Crystal record: Ti4AlGe (I422)

This crystal was modelled from Ta4AlSi (I422; itself a constructed crystal) by replacing Si by Ge, then replacing Ta by Ti.

Method
We optimised the atoms and lattice with plane-wave r2SCAN in our DFT code, keeping the symmetry. For comparison we relaxed it with the hybrid HSE06 (our DFT code) and PBEsol (our DFT code).

Computing times, on virtual CPUs of a shared AMD EPYC server
Method | k-points | One run
r2SCAN (our DFT code) | 9×9×9 | 53 s on 1 CPU
PBEsol (our DFT code) | 9×9×9 | 32 s on 1 CPU
SCAN+rVV10 (VASP) | 9×9×9 | not given
r2SCAN+SOC (our DFT code) | 9×9×9 | 1.9 min on 1 CPU
HSE06 (our DFT code) | 7×7×7 | 55 s on 4 CPUs
One run is the wall time to compute the 6-atom cell from scratch, at fixed geometry with those k-points, plus any analysis of its bands, orbitals and charges, which differs between methods.

HSE06 tends to make a metal's bands too wide and its moments too large, so a GGA is often nearer to measurement. The density of states is a broadened average over interpolated bands, and can be 20% or more from the value at the Fermi level itself.

Structure
The crystal is tetragonal (I422). Its primitive cell in JSON:
{"lattice_angstrom": [[-3.1368, 3.1368, 2.5163], [3.1368, -3.1368, 2.5163], [3.1368, 3.1368, -2.5163]], "species": ["Al", "Ge", "Ti", "Ti", "Ti", "Ti"], "fractional": [[0.0, 0.0, 0.0], [0.5, 0.5, 0.0], [0.8997, 0.3997, 0.7994], [0.3997, 0.6003, 0.5], [0.6003, 0.1003, 0.2006], [0.1003, 0.8997, 0.5]]}

Properties
Property | Method and value
Formation energy (eV/atom) | r2SCAN gives −0.440, HSE06 gives −0.438, PBEsol gives −0.417
Volume per atom (Å³) | r2SCAN gives 16.51, HSE06 gives 16.36, PBEsol gives 16.15
Bulk modulus (GPa) | HSE06 gives 135, PBEsol gives 126
Density of states at E_F (states/eV per atom) | r2SCAN gives 0.73, HSE06 gives 0.45, PBEsol gives 0.81
Shear modulus (GPa) | HSE06 gives 87, PBEsol gives 69
Debye temperature from elasticity (K) | HSE06 gives 546, PBEsol gives 488

It has no band gap in r2SCAN, and the states at the Fermi level are mainly Ti d. It has none in HSE06 either.

Stability
At 0 K, r2SCAN finds no imaginary vibration at the zone centre.